Relaxed crystal structures

Zr3Fe2Si3 (Cmcm), relaxed in r2SCAN:
{"group": "Cmcm", "cell": {"a": 3.831, "b": 10.148, "c": 13.158}, "sites": [["Zr", "4c", 0, 0.1327, 0.25], ["Zr", "8f", 0, 0.4227, 0.1157], ["Fe", "8f", 0, 0.2766, 0.5836], ["Si", "4c", 0, 0.8335, 0.25], ["Si", "8f", 0, 0.1099, 0.042]]}
